Relaxed structures from a DFT study of these cases:
- atomic Si on the Al/Ni-terminated NiAl(110) surface; 1.4 Si atoms/nm²
- subsurface interstitial Si under the Al/Ni-terminated NiAl(110) surface; 1.4 Si atoms/nm²
- inward diffusion of Si at the Al/Ni-terminated NiAl(110) surface; 1.4 Si atoms/nm²
- outward diffusion of Si at the Al/Ni-terminated NiAl(110) surface; 1.4 Si atoms/nm²
- the transition state for diffusion of Si into the Al/Ni-terminated NiAl(110) surface; 1.4 Si atoms/nm²

They can include metastable forms, forms that only their symmetry keeps from distorting, and reference structures, such as a clean host or a free molecule. Many lattices were held, and may come from another functional. Learned potentials proposed many of the starting structures, and made any amorphous part.

A slab (36 Al, 36 Ni and 1 Si atoms), relaxed in rev-vdW-DF2 with the first 24 atoms held:
73
Lattice="8.6358 0 0 -2.8786 8.1419 0 0 0 23.7" pbc="T T F"
Ni 0 0 5.5
Al 6.237 0.678 5.5
Ni 3.838 1.357 5.5
Al 1.439 2.035 5.5
Ni -0.96 2.714 5.5
Al 5.277 3.392 5.5
Ni 2.879 4.071 5.5
Al 0.48 4.75 5.5
Ni -1.919 5.428 5.5
Al 4.318 6.106 5.5
Ni 1.919 6.785 5.5
Al -0.48 7.463 5.5
Al 4.318 0 7.535
Ni 1.919 0.678 7.535
Al -0.48 1.357 7.535
Ni 5.757 2.035 7.535
Al 3.358 2.714 7.535
Ni 0.959 3.392 7.535
Al -1.439 4.071 7.535
Ni 4.798 4.75 7.535
Al 2.399 5.428 7.535
Ni 0 6.106 7.535
Al -2.399 6.785 7.535
Ni 3.838 7.463 7.535
Ni 0.002 0.002 9.56
Al 6.236 0.676 9.559
Ni 3.84 1.36 9.565
Al 1.439 2.035 9.573
Ni 7.675 2.71 9.565
Al 5.278 3.395 9.559
Ni 2.876 4.069 9.56
Al 0.48 4.747 9.575
Ni -1.919 5.43 9.568
Al 4.318 6.106 9.562
Ni 1.919 6.783 9.568
Al -0.48 7.466 9.575
Al 4.314 0 11.599
Ni 1.919 0.693 11.628
Al 8.155 1.352 11.603
Ni 5.757 2.035 11.577
Al 3.359 2.719 11.603
Ni 0.959 3.378 11.628
Al -1.436 4.071 11.599
Ni 4.805 4.753 11.586
Al 2.397 5.421 11.598
Ni 0 6.106 11.614
Al -2.397 6.791 11.598
Ni 3.83 7.46 11.586
Ni 0.002 0 13.628
Al 6.234 0.676 13.612
Ni 3.833 1.359 13.622
Ni -0.955 2.712 13.622
Al 5.28 3.395 13.612
Ni 2.876 4.071 13.628
Al 0.479 4.748 13.639
Ni -1.913 5.434 13.623
Al 4.318 6.106 13.61
Ni 1.913 6.779 13.623
Al -0.48 7.465 13.639
Al 1.439 2.035 13.693
Ni 5.757 2.035 15.529
Ni 4.804 4.769 15.544
Ni 3.831 7.444 15.544
Ni 0 6.106 15.562
Ni 1.928 0.639 15.684
Al 8.092 1.331 15.749
Al 3.422 2.739 15.749
Ni 0.95 3.431 15.684
Al 4.33 0.004 15.761
Al 7.184 4.066 15.761
Al 2.409 5.431 15.771
Al 6.226 6.781 15.771
Si 1.438 2.035 17.408

A slab (36 Al, 36 Ni and 1 Si atoms), relaxed in rev-vdW-DF2 with the first 24 atoms held:
73
Lattice="8.6358 0 0 -2.8786 8.1419 0 0 0 23.7" pbc="T T F"
Ni 0 0 5.5
Al 6.237 0.678 5.5
Ni 3.838 1.357 5.5
Al 1.439 2.035 5.5
Ni -0.96 2.714 5.5
Al 5.277 3.392 5.5
Ni 2.879 4.071 5.5
Al 0.48 4.75 5.5
Ni -1.919 5.428 5.5
Al 4.318 6.106 5.5
Ni 1.919 6.785 5.5
Al -0.48 7.463 5.5
Al 4.318 0 7.535
Ni 1.919 0.678 7.535
Al -0.48 1.357 7.535
Ni 5.757 2.035 7.535
Al 3.358 2.714 7.535
Ni 0.959 3.392 7.535
Al -1.439 4.071 7.535
Ni 4.798 4.75 7.535
Al 2.399 5.428 7.535
Ni 0 6.106 7.535
Al -2.399 6.785 7.535
Ni 3.838 7.463 7.535
Al 6.24 0.682 9.561
Ni 3.839 1.359 9.564
Al 1.442 2.035 9.572
Ni -0.958 2.718 9.564
Al 5.278 3.396 9.564
Ni 2.878 4.07 9.563
Al 0.48 4.753 9.573
Ni -1.917 5.43 9.567
Al 4.319 6.102 9.562
Ni 1.921 6.786 9.564
Al -0.478 7.464 9.572
Ni -2.877 8.139 9.566
Al 4.323 0.004 11.599
Ni 1.925 0.676 11.618
Al -0.471 1.364 11.597
Ni 5.769 2.047 11.587
Al 3.361 2.712 11.604
Ni 0.967 3.396 11.603
Al -1.435 4.075 11.605
Ni 4.791 4.747 11.599
Al 2.4 5.43 11.604
Ni 0.003 6.113 11.622
Al 6.237 6.781 11.607
Ni 3.846 7.462 11.574
Ni 0.005 0.01 13.625
Al 6.257 0.687 13.587
Ni 3.833 1.34 13.646
Al 1.44 2.042 13.647
Ni -0.954 2.716 13.633
Al 5.279 3.387 13.638
Ni 2.879 4.07 13.627
Al 0.481 4.746 13.647
Ni -1.916 5.424 13.637
Al 4.31 6.112 13.632
Ni 1.904 6.799 13.646
Al -0.494 7.458 13.656
Si 4.385 0.03 15.572
Ni 5.737 1.984 15.565
Ni 0.959 3.397 15.58
Ni 4.788 4.736 15.563
Ni 3.777 7.499 15.557
Ni 1.959 0.677 15.655
Ni 0.022 6.123 15.655
Al 6.164 6.772 15.714
Al -0.471 1.358 15.758
Al 3.36 2.726 15.773
Al 7.184 4.063 15.765
Al 2.408 5.423 15.77
Al -0.298 7.521 17.547

A slab (36 Al, 36 Ni and 1 Si atoms), relaxed in rev-vdW-DF2 with the first 24 atoms held:
73
Lattice="8.6358 0 0 -2.8786 8.1419 0 0 0 23.7" pbc="T T F"
Ni 0 0 5.5
Al 6.237 0.678 5.5
Ni 3.838 1.357 5.5
Al 1.439 2.035 5.5
Ni -0.96 2.714 5.5
Al 5.277 3.392 5.5
Ni 2.879 4.071 5.5
Al 0.48 4.75 5.5
Ni -1.919 5.428 5.5
Al 4.318 6.106 5.5
Ni 1.919 6.785 5.5
Al -0.48 7.463 5.5
Al 4.318 0 7.535
Ni 1.919 0.678 7.535
Al -0.48 1.357 7.535
Ni 5.757 2.035 7.535
Al 3.358 2.714 7.535
Ni 0.959 3.392 7.535
Al -1.439 4.071 7.535
Ni 4.798 4.75 7.535
Al 2.399 5.428 7.535
Ni 0 6.106 7.535
Al -2.399 6.785 7.535
Ni 3.838 7.463 7.535
Ni 3.974 1.443 9.377
Ni 0.071 0.01 9.547
Ni 2.879 4.023 9.55
Al 4.308 6.046 9.501
Al -0.528 7.401 9.48
Al 6.324 0.687 9.613
Al 1.465 2.014 9.649
Ni -0.921 2.755 9.607
Al 5.315 3.407 9.611
Al 0.511 4.788 9.644
Ni 6.714 5.389 9.562
Ni 1.909 6.922 9.726
Si 3.505 0.488 11.26
Ni 4.458 7.284 11.431
Al 2.52 5.307 11.622
Ni 5.514 2.004 11.665
Al 3.267 2.87 11.738
Ni 0.905 3.393 11.696
Al -1.42 4.039 11.698
Ni 4.907 4.733 11.67
Ni 0.37 6.354 11.737
Al -2.061 6.605 11.72
Ni 1.464 0.729 11.847
Al 7.907 1.445 11.755
Al 2.48 7.74 12.196
Ni 3.898 1.2 13.542
Al 4.304 6.157 13.707
Ni 8.616 0.004 13.77
Al 1.44 2.077 13.823
Ni -0.963 2.808 13.826
Al 5.23 3.376 13.77
Ni 2.842 4.146 13.798
Al 0.467 4.79 13.752
Ni 6.7 5.378 13.806
Al -0.502 7.442 13.834
Al 6.317 0.825 14.114
Ni 1.889 6.715 14.128
Ni 1.943 0.682 15.711
Ni 0.955 3.446 15.734
Ni 4.783 4.778 15.689
Ni 0.003 6.105 15.789
Ni 3.892 7.379 15.783
Ni 5.748 2.205 15.87
Al 3.348 2.714 15.878
Al -2.385 6.794 15.94
Al 4.328 0.085 16.001
Al -0.431 1.374 15.967
Al -1.419 4.136 15.994
Al 2.424 5.39 16.097

A slab (36 Al, 36 Ni and 1 Si atoms), relaxed in rev-vdW-DF2 with the first 24 atoms held:
73
Lattice="8.6358 0 0 -2.8786 8.1419 0 0 0 23.7" pbc="T T F"
Ni 0 0 5.5
Al 6.237 0.678 5.5
Ni 3.838 1.357 5.5
Al 1.439 2.035 5.5
Ni -0.96 2.714 5.5
Al 5.277 3.392 5.5
Ni 2.879 4.071 5.5
Al 0.48 4.75 5.5
Ni -1.919 5.428 5.5
Al 4.318 6.106 5.5
Ni 1.919 6.785 5.5
Al -0.48 7.463 5.5
Al 4.318 0 7.535
Ni 1.919 0.678 7.535
Al -0.48 1.357 7.535
Ni 5.757 2.035 7.535
Al 3.358 2.714 7.535
Ni 0.959 3.392 7.535
Al -1.439 4.071 7.535
Ni 4.798 4.75 7.535
Al 2.399 5.428 7.535
Ni 0 6.106 7.535
Al -2.399 6.785 7.535
Ni 3.838 7.463 7.535
Ni 2.863 4.119 9.493
Ni 1.921 6.768 9.535
Ni 8.625 0.002 9.575
Al 6.238 0.68 9.599
Ni 3.851 1.325 9.558
Al 1.437 2.021 9.568
Ni -0.946 2.701 9.571
Al 5.295 3.384 9.571
Al 0.466 4.751 9.581
Ni -1.921 5.434 9.585
Al 4.322 6.12 9.574
Al -0.485 7.461 9.59
Al 3.325 2.807 11.417
Al 8.134 1.341 11.624
Ni 0.925 3.37 11.609
Al 7.194 4.061 11.608
Ni 4.819 4.779 11.587
Al 2.405 5.396 11.598
Al -2.371 6.806 11.614
Al 1.473 8.056 11.576
Ni 1.992 0.709 11.68
Ni 5.674 2.006 11.718
Ni 0.007 6.099 11.663
Ni 3.852 7.447 11.668
Si 3.797 1.588 13.511
Ni 7.629 2.695 13.647
Ni 2.932 3.903 13.589
Ni -1.867 5.488 13.641
Ni 1.973 6.616 13.618
Ni -2.859 8.088 13.649
Al 1.291 2.02 13.676
Al 5.388 3.54 13.659
Al 0.488 4.698 13.694
Al 4.334 6.067 13.694
Al -0.422 7.453 13.742
Al 6.246 0.603 13.754
Ni 4.22 0.296 15.231
Ni 5.806 2.178 15.605
Ni 0.962 3.302 15.641
Ni 4.833 4.695 15.647
Ni 1.781 0.689 15.654
Al 2.452 5.225 15.7
Ni 0.101 6.109 15.687
Ni 3.745 7.353 15.708
Al 8.092 1.307 15.811
Al -1.375 4.112 15.828
Al 6.214 6.75 15.799
Al 3.377 2.602 15.972
Al 1.703 7.311 17.169

A slab (36 Al, 36 Ni and 1 Si atoms), relaxed in rev-vdW-DF2 with the first 24 atoms held:
73
Lattice="8.6358 0 0 -2.8786 8.1419 0 0 0 23.7" pbc="T T F"
Ni 0 0 5.5
Al 6.237 0.678 5.5
Ni 3.838 1.357 5.5
Al 1.439 2.035 5.5
Ni -0.96 2.714 5.5
Al 5.277 3.392 5.5
Ni 2.879 4.071 5.5
Al 0.48 4.75 5.5
Ni -1.919 5.428 5.5
Al 4.318 6.106 5.5
Ni 1.919 6.785 5.5
Al -0.48 7.463 5.5
Al 4.318 0 7.535
Ni 1.919 0.678 7.535
Al -0.48 1.357 7.535
Ni 5.757 2.035 7.535
Al 3.358 2.714 7.535
Ni 0.959 3.392 7.535
Al -1.439 4.071 7.535
Ni 4.798 4.75 7.535
Al 2.399 5.428 7.535
Ni 0 6.106 7.535
Al -2.399 6.785 7.535
Ni 3.838 7.463 7.535
Ni 0.002 0.004 9.556
Al 6.237 0.676 9.559
Ni 3.842 1.362 9.561
Al 1.446 2.039 9.573
Ni -0.955 2.713 9.561
Al 5.283 3.387 9.57
Ni 2.886 4.072 9.569
Al 0.482 4.747 9.578
Ni 6.711 5.426 9.563
Al 4.315 6.115 9.571
Ni 1.917 6.782 9.559
Al -0.485 7.464 9.572
Ni 1.92 0.687 11.634
Al -0.461 1.36 11.58
Ni 5.771 1.989 11.617
Al 3.364 2.715 11.612
Ni 0.965 3.384 11.637
Al -1.438 4.066 11.598
Ni 4.808 4.755 11.577
Al 2.396 5.431 11.599
Ni -0.007 6.105 11.613
Al 6.233 6.792 11.596
Ni 3.811 7.504 11.631
Al 1.416 8.131 11.573
Ni 8.58 0.023 13.615
Si 6.234 0.673 13.588
Ni 3.891 1.309 13.614
Ni 7.652 2.658 13.609
Al 5.272 3.411 13.601
Ni 2.857 4.08 13.627
Al 0.471 4.754 13.642
Ni -1.915 5.433 13.618
Al 4.319 6.09 13.602
Ni 1.932 6.838 13.616
Al 1.449 2.029 13.683
Al -0.496 7.463 13.65
Ni 5.771 1.966 15.454
Ni 4.8 4.774 15.537
Ni 3.8 7.497 15.471
Ni -0.015 6.098 15.572
Ni 1.916 0.658 15.676
Al 8.102 1.335 15.728
Al 3.444 2.734 15.67
Ni 0.955 3.418 15.658
Al 7.171 4.051 15.741
Al 2.405 5.444 15.756
Al 6.207 6.785 15.755
Al 1.422 8.129 15.81
Al 1.48 2.067 17.537

A slab (36 Al, 36 Ni and 1 Si atoms), relaxed in rev-vdW-DF2 with the first 24 atoms held:
73
Lattice="8.6358 0 0 -2.8786 8.1419 0 0 0 23.7" pbc="T T F"
Ni 0 0 5.5
Al 6.237 0.678 5.5
Ni 3.838 1.357 5.5
Al 1.439 2.035 5.5
Ni -0.96 2.714 5.5
Al 5.277 3.392 5.5
Ni 2.879 4.071 5.5
Al 0.48 4.75 5.5
Ni -1.919 5.428 5.5
Al 4.318 6.106 5.5
Ni 1.919 6.785 5.5
Al -0.48 7.463 5.5
Al 4.318 0 7.535
Ni 1.919 0.678 7.535
Al -0.48 1.357 7.535
Ni 5.757 2.035 7.535
Al 3.358 2.714 7.535
Ni 0.959 3.392 7.535
Al -1.439 4.071 7.535
Ni 4.798 4.75 7.535
Al 2.399 5.428 7.535
Ni 0 6.106 7.535
Al -2.399 6.785 7.535
Ni 3.838 7.463 7.535
Ni 8.629 0 9.566
Al 6.238 0.686 9.569
Ni 3.84 1.363 9.565
Al 1.442 2.03 9.57
Ni -0.949 2.718 9.564
Al 5.284 3.391 9.572
Ni 2.883 4.063 9.553
Al 0.481 4.751 9.564
Ni -1.916 5.427 9.569
Al 4.321 6.104 9.565
Ni 1.918 6.791 9.55
Al -0.483 7.467 9.572
Al 4.315 0.01 11.594
Ni 1.92 0.688 11.627
Al -0.475 1.363 11.602
Ni 5.761 2.045 11.626
Al 3.365 2.706 11.612
Ni 0.972 3.389 11.59
Al -1.436 4.071 11.611
Ni 4.804 4.739 11.603
Al 2.403 5.427 11.561
Ni -0.001 6.105 11.596
Al 6.236 6.782 11.603
Ni 3.839 7.468 11.585
Ni 0 0.01 13.63
Al 6.251 0.688 13.625
Ni 7.671 2.707 13.641
Ni 2.866 4.102 13.576
Al 0.464 4.748 13.632
Ni 6.715 5.427 13.647
Al 4.326 6.115 13.621
Ni 1.926 6.759 13.57
Al -0.502 7.456 13.627
Ni 3.833 1.332 13.692
Al 1.436 2.036 13.669
Al 5.28 3.383 13.679
Si 1.516 7.976 15.502
Ni 0.904 3.425 15.57
Ni 4.803 4.813 15.568
Ni 0.011 6.135 15.578
Ni 3.83 7.474 15.565
Ni 2.054 0.665 15.679
Ni 5.624 1.912 15.683
Al 3.308 2.879 15.659
Al -0.469 1.358 15.753
Al 7.16 4.052 15.769
Al 2.396 5.434 15.756
Al -2.397 6.812 15.767
Al 3.656 1.091 17.562

A slab (36 Al, 36 Ni and 1 Si atoms), relaxed in rev-vdW-DF2 with the first 24 atoms held:
73
Lattice="8.6358 0 0 -2.8786 8.1419 0 0 0 23.7" pbc="T T F"
Ni 0 0 5.5
Al 6.237 0.678 5.5
Ni 3.838 1.357 5.5
Al 1.439 2.035 5.5
Ni -0.96 2.714 5.5
Al 5.277 3.392 5.5
Ni 2.879 4.071 5.5
Al 0.48 4.75 5.5
Ni -1.919 5.428 5.5
Al 4.318 6.106 5.5
Ni 1.919 6.785 5.5
Al -0.48 7.463 5.5
Al 4.318 0 7.535
Ni 1.919 0.678 7.535
Al -0.48 1.357 7.535
Ni 5.757 2.035 7.535
Al 3.358 2.714 7.535
Ni 0.959 3.392 7.535
Al -1.439 4.071 7.535
Ni 4.798 4.75 7.535
Al 2.399 5.428 7.535
Ni 0 6.106 7.535
Al -2.399 6.785 7.535
Ni 3.838 7.463 7.535
Al 6.238 0.675 9.574
Ni 3.84 1.358 9.564
Al 1.439 2.033 9.562
Ni 7.676 2.71 9.564
Al 5.276 3.395 9.572
Ni 2.88 4.071 9.565
Al 0.479 4.746 9.557
Ni -1.918 5.433 9.566
Al 4.317 6.107 9.573
Ni 1.918 6.784 9.563
Al -0.48 7.469 9.56
Ni 5.755 8.139 9.566
Ni 1.927 0.683 11.593
Al 8.152 1.353 11.603
Ni 5.749 2.031 11.601
Al 3.355 2.718 11.602
Ni 0.947 3.382 11.581
Al 7.188 4.065 11.594
Ni 4.791 4.754 11.62
Al 2.395 5.424 11.6
Ni -0.008 6.106 11.566
Al -2.399 6.79 11.608
Ni 3.834 7.456 11.626
Al 1.438 8.139 11.602
Ni 8.631 0.01 13.636
Al 6.236 0.686 13.645
Ni 3.836 1.358 13.622
Al 1.437 2.044 13.631
Ni 7.671 2.714 13.631
Al 5.277 3.381 13.64
Al 0.464 4.746 13.583
Ni 6.711 5.413 13.625
Ni 1.934 6.775 13.646
Al -0.475 7.458 13.625
Ni 2.885 4.087 13.651
Al 4.333 6.113 13.657
Ni 1.924 0.695 15.556
Ni 5.753 2.035 15.579
Ni 0.98 3.444 15.558
Ni 4.761 4.735 15.647
Si 2.332 5.402 15.574
Ni 0.059 6.071 15.551
Al -2.326 6.802 15.705
Ni 3.81 7.455 15.65
Al 4.303 0.006 15.769
Al -0.471 1.367 15.766
Al 3.352 2.7 15.776
Al 7.187 4.073 15.76
Al 4.152 6.049 17.529

A slab (36 Al, 36 Ni and 1 Si atoms), relaxed in rev-vdW-DF2 with the first 24 atoms held:
73
Lattice="8.6358 0 0 -2.8786 8.1419 0 0 0 23.7" pbc="T T F"
Ni 0 0 5.5
Al 6.237 0.678 5.5
Ni 3.838 1.357 5.5
Al 1.439 2.035 5.5
Ni -0.96 2.714 5.5
Al 5.277 3.392 5.5
Ni 2.879 4.071 5.5
Al 0.48 4.75 5.5
Ni -1.919 5.428 5.5
Al 4.318 6.106 5.5
Ni 1.919 6.785 5.5
Al -0.48 7.463 5.5
Al 4.318 0 7.535
Ni 1.919 0.678 7.535
Al -0.48 1.357 7.535
Ni 5.757 2.035 7.535
Al 3.358 2.714 7.535
Ni 0.959 3.392 7.535
Al -1.439 4.071 7.535
Ni 4.798 4.75 7.535
Al 2.399 5.428 7.535
Ni 0 6.106 7.535
Al -2.399 6.785 7.535
Ni 3.838 7.463 7.535
Al 4.288 6.033 9.388
Ni 0.101 0.036 9.528
Al 0.448 4.68 9.456
Ni 1.998 6.787 9.527
Ni 3.855 1.434 9.608
Al 1.464 2.07 9.591
Ni 7.679 2.655 9.559
Al 5.345 3.442 9.62
Ni 2.867 4.089 9.598
Al -0.376 7.508 9.576
Al 6.252 0.678 9.687
Ni -1.945 5.647 9.841
Ni 0.595 5.843 11.374
Si 5.188 7.014 11.385
Al 4.115 0.05 11.686
Ni 1.936 0.976 11.7
Al -0.443 1.523 11.69
Al 3.499 2.838 11.693
Ni 1.164 3.455 11.679
Al -1.219 4.112 11.691
Al 2.811 5.59 11.735
Ni 5.829 2.228 11.754
Ni 5.084 4.753 11.764
Al -1.262 6.761 12.033
Ni 3.455 7.987 12.08
Ni -2.706 8.11 13.472
Ni 4.033 1.518 13.75
Ni 3.06 4.187 13.744
Al 0.641 4.953 13.71
Al 1.568 2.162 13.807
Ni -0.791 2.926 13.797
Al 5.446 3.542 13.86
Al 4.417 6.248 13.872
Ni 2.014 6.99 13.851
Al 6.435 0.934 14.047
Ni -1.789 5.548 13.993
Al -0.3 7.749 14.113
Ni 1.118 3.574 15.682
Ni 4.969 4.92 15.806
Ni 0.209 6.191 15.781
Ni 4.021 7.587 15.833
Ni 2.075 0.974 15.915
Ni 5.903 2.269 15.883
Al 2.562 5.574 15.947
Al 4.493 0.176 16.016
Al -0.305 1.522 15.959
Al 3.526 2.918 15.953
Al -1.248 4.224 16.03
Al -2.229 7 15.988

A slab (36 Al, 36 Ni and 1 Si atoms), relaxed in rev-vdW-DF2 with the first 24 atoms held:
73
Lattice="8.6358 0 0 -2.8786 8.1419 0 0 0 23.7" pbc="T T F"
Ni 0 0 5.5
Al 6.237 0.678 5.5
Ni 3.838 1.357 5.5
Al 1.439 2.035 5.5
Ni -0.96 2.714 5.5
Al 5.277 3.392 5.5
Ni 2.879 4.071 5.5
Al 0.48 4.75 5.5
Ni -1.919 5.428 5.5
Al 4.318 6.106 5.5
Ni 1.919 6.785 5.5
Al -0.48 7.463 5.5
Al 4.318 0 7.535
Ni 1.919 0.678 7.535
Al -0.48 1.357 7.535
Ni 5.757 2.035 7.535
Al 3.358 2.714 7.535
Ni 0.959 3.392 7.535
Al -1.439 4.071 7.535
Ni 4.798 4.75 7.535
Al 2.399 5.428 7.535
Ni 0 6.106 7.535
Al -2.399 6.785 7.535
Ni 3.838 7.463 7.535
Al -0.424 7.491 9.449
Al 6.224 0.714 9.537
Al 5.297 3.364 9.526
Al 0.493 4.717 9.536
Al 4.261 6.064 9.493
Ni 3.809 1.39 9.592
Al 1.388 2.011 9.599
Ni -0.957 2.725 9.558
Ni 2.886 4.046 9.588
Ni 6.707 5.452 9.6
Ni 1.913 6.794 9.599
Ni 5.772 7.965 9.897
Ni 4.849 4.485 11.543
Al -1.424 4.074 11.646
Ni 0.404 5.813 11.606
Al -1.459 6.915 11.639
Al 3.906 0.038 11.718
Al 7.977 1.433 11.687
Ni 5.601 2.096 11.675
Al 3.268 2.754 11.695
Ni 0.931 3.404 11.695
Al 2.625 5.436 11.704
Ni 3.272 7.862 11.671
Ni 1.721 1.013 11.793
Si 4.956 6.633 11.857
Ni 6.409 5.573 13.546
Ni 5.605 8.071 13.608
Ni 7.464 2.756 13.741
Ni 1.728 6.801 13.727
Al 6.024 0.732 13.829
Ni 3.612 1.443 13.776
Al 1.198 2.073 13.848
Al 5.092 3.449 13.775
Ni 2.663 4.077 13.791
Al 0.261 4.796 13.792
Al -0.611 7.556 13.954
Al 4.015 6.108 14.074
Ni 5.534 2.095 15.72
Ni 0.719 3.435 15.737
Ni 1.691 0.745 15.817
Ni 4.596 4.697 15.816
Ni -0.203 6.121 15.766
Ni 3.592 7.564 15.827
Al 4.109 0.046 15.943
Al 7.938 1.388 15.89
Al 6.978 4.133 15.866
Al 6.026 6.81 15.914
Al 3.128 2.745 15.953
Al 2.159 5.456 15.975

A slab (36 Al, 36 Ni and 1 Si atoms), relaxed in rev-vdW-DF2 with the first 24 atoms held:
73
Lattice="8.6358 0 0 -2.8786 8.1419 0 0 0 23.7" pbc="T T F"
Ni 0 0 5.5
Al 6.237 0.678 5.5
Ni 3.838 1.357 5.5
Al 1.439 2.035 5.5
Ni -0.96 2.714 5.5
Al 5.277 3.392 5.5
Ni 2.879 4.071 5.5
Al 0.48 4.75 5.5
Ni -1.919 5.428 5.5
Al 4.318 6.106 5.5
Ni 1.919 6.785 5.5
Al -0.48 7.463 5.5
Al 4.318 0 7.535
Ni 1.919 0.678 7.535
Al -0.48 1.357 7.535
Ni 5.757 2.035 7.535
Al 3.358 2.714 7.535
Ni 0.959 3.392 7.535
Al -1.439 4.071 7.535
Ni 4.798 4.75 7.535
Al 2.399 5.428 7.535
Ni 0 6.106 7.535
Al -2.399 6.785 7.535
Ni 3.838 7.463 7.535
Al 6.235 0.682 9.567
Ni 3.84 1.372 9.569
Al 1.435 2.033 9.566
Ni 7.668 2.721 9.57
Al 5.273 3.404 9.58
Ni 2.872 4.06 9.562
Al 0.477 4.748 9.555
Ni -1.911 5.425 9.566
Al 4.325 6.092 9.562
Ni 1.927 6.782 9.56
Al -0.473 7.47 9.562
Ni 5.755 8.138 9.56
Al 4.322 0.007 11.6
Ni 1.928 0.687 11.595
Al 8.15 1.35 11.596
Ni 5.746 2.059 11.598
Al 3.353 2.735 11.63
Ni 0.922 3.394 11.583
Al 7.182 4.09 11.64
Al 2.39 5.397 11.587
Ni 0.031 6.103 11.579
Al -2.365 6.781 11.59
Ni 3.849 7.421 11.574
Ni 4.799 4.773 11.667
Si 4.298 6.152 13.518
Al 6.246 0.636 13.562
Ni 3.853 1.372 13.65
Al 1.45 2.056 13.596
Ni 7.675 2.691 13.64
Al 0.447 4.745 13.63
Ni 1.966 6.729 13.608
Al -0.467 7.468 13.606
Ni 5.741 8.085 13.61
Al 5.297 3.364 13.687
Ni 2.963 4.173 13.736
Ni 6.572 5.475 13.763
Ni 1.982 0.764 15.531
Ni 5.84 1.815 15.524
Ni 0.985 3.351 15.546
Ni -0.088 6.127 15.542
Ni 3.882 7.323 15.493
Al -0.445 1.347 15.75
Al 1.436 8.101 15.74
Al 3.385 2.69 15.823
Al -1.377 4.023 15.799
Al 2.146 5.457 15.827
Al 4.703 5.074 15.95
Al -2.261 7.022 15.861
Ni 5.355 3.3 17.187

A slab (36 Al, 36 Ni and 1 Si atoms), relaxed in rev-vdW-DF2 with the first 24 atoms held:
73
Lattice="8.6358 0 0 -2.8786 8.1419 0 0 0 23.7" pbc="T T F"
Ni 0 0 5.5
Al 6.237 0.678 5.5
Ni 3.838 1.357 5.5
Al 1.439 2.035 5.5
Ni -0.96 2.714 5.5
Al 5.277 3.392 5.5
Ni 2.879 4.071 5.5
Al 0.48 4.75 5.5
Ni -1.919 5.428 5.5
Al 4.318 6.106 5.5
Ni 1.919 6.785 5.5
Al -0.48 7.463 5.5
Al 4.318 0 7.535
Ni 1.919 0.678 7.535
Al -0.48 1.357 7.535
Ni 5.757 2.035 7.535
Al 3.358 2.714 7.535
Ni 0.959 3.392 7.535
Al -1.439 4.071 7.535
Ni 4.798 4.75 7.535
Al 2.399 5.428 7.535
Ni 0 6.106 7.535
Al -2.399 6.785 7.535
Ni 3.838 7.463 7.535
Al 6.232 0.597 9.399
Ni 3.879 1.361 9.548
Al 1.516 2.069 9.523
Al -0.457 7.416 9.496
Ni 0.058 0.05 9.613
Ni -0.869 2.692 9.628
Ni 2.879 4.15 9.583
Al 0.479 4.786 9.585
Ni 6.701 5.415 9.565
Al 4.355 6.15 9.606
Ni 1.919 6.8 9.587
Al 5.277 3.404 9.705
Si 6.759 1.724 11.448
Ni 2.353 0.473 11.457
Al 3.031 2.77 11.612
Al 4.608 0.197 11.736
Ni 0.888 3.723 11.701
Al -1.471 4.298 11.708
Ni 4.814 5.048 11.734
Al 2.487 5.589 11.686
Ni 0.155 6.215 11.679
Al -2.238 6.872 11.699
Ni 4.083 7.602 11.694
Al 0.362 1.383 11.801
Ni 5.155 2.742 12.238
Ni -0.898 2.739 13.495
Ni 3.048 4.189 13.676
Ni 2.025 6.926 13.745
Al -0.38 7.653 13.737
Al 0.56 4.891 13.796
Ni -1.82 5.644 13.809
Al 4.406 6.28 13.839
Ni 0.059 0.154 13.86
Al 6.245 0.85 13.905
Ni 3.842 1.554 13.885
Al 1.519 2.274 13.929
Al 5.428 3.687 14.212
Ni 2.02 0.831 15.73
Ni 0.082 6.279 15.69
Ni 1.055 3.622 15.813
Ni 3.924 7.631 15.793
Al -0.379 1.562 15.946
Ni 5.867 2.134 15.911
Ni 4.856 5.068 15.947
Al 2.472 5.615 15.922
Al 4.381 0.145 15.955
Al 3.434 2.907 16
Al -1.307 4.249 16.016
Al -2.279 6.994 15.985

A slab (36 Al, 36 Ni and 1 Si atoms), relaxed in rev-vdW-DF2 with the first 24 atoms held:
73
Lattice="8.6358 0 0 -2.8786 8.1419 0 0 0 23.7" pbc="T T F"
Ni 0 0 5.5
Al 6.237 0.678 5.5
Ni 3.838 1.357 5.5
Al 1.439 2.035 5.5
Ni -0.96 2.714 5.5
Al 5.277 3.392 5.5
Ni 2.879 4.071 5.5
Al 0.48 4.75 5.5
Ni -1.919 5.428 5.5
Al 4.318 6.106 5.5
Ni 1.919 6.785 5.5
Al -0.48 7.463 5.5
Al 4.318 0 7.535
Ni 1.919 0.678 7.535
Al -0.48 1.357 7.535
Ni 5.757 2.035 7.535
Al 3.358 2.714 7.535
Ni 0.959 3.392 7.535
Al -1.439 4.071 7.535
Ni 4.798 4.75 7.535
Al 2.399 5.428 7.535
Ni 0 6.106 7.535
Al -2.399 6.785 7.535
Ni 3.838 7.463 7.535
Al 6.197 0.638 9.472
Al 1.512 2.061 9.46
Al 4.345 6.084 9.532
Al -0.465 7.422 9.507
Ni 0.001 0.047 9.619
Ni 3.863 1.37 9.594
Al 5.268 3.421 9.578
Ni 2.857 4.115 9.581
Al 0.44 4.733 9.598
Ni -1.917 5.437 9.559
Ni 1.927 6.777 9.587
Ni 7.72 2.553 9.891
Ni 2.348 0.415 11.516
Ni 3.899 7.219 11.547
Al -2.37 6.819 11.648
Al 4.559 0.04 11.707
Al 0.498 1.517 11.687
Al 2.966 2.786 11.702
Al 7.032 4.182 11.686
Ni 4.659 4.836 11.696
Al 2.322 5.492 11.684
Ni -0.008 6.152 11.679
Si 6.908 1.227 11.8
Ni 5.212 2.458 11.784
Ni 0.779 3.758 11.795
Ni 8.324 0.184 13.573
Ni 7.523 2.68 13.573
Ni 3.63 1.441 13.728
Ni 6.514 5.527 13.744
Ni 2.669 4.204 13.77
Al 0.245 4.84 13.842
Al 4.136 6.211 13.778
Ni 1.717 6.842 13.782
Al -0.691 7.575 13.751
Al 5.071 3.514 13.877
Al 5.928 0.764 14.037
Al 1.298 2.21 13.988
Ni 1.731 0.735 15.745
Ni 4.576 4.881 15.746
Ni -0.239 6.214 15.715
Ni 5.526 2.174 15.848
Ni 0.736 3.541 15.841
Ni 3.638 7.495 15.789
Al 7.951 1.448 15.906
Al 6.985 4.162 15.896
Al 2.177 5.53 15.95
Al 6.022 6.911 15.861
Al 4.085 0.084 15.963
Al 3.157 2.818 15.951
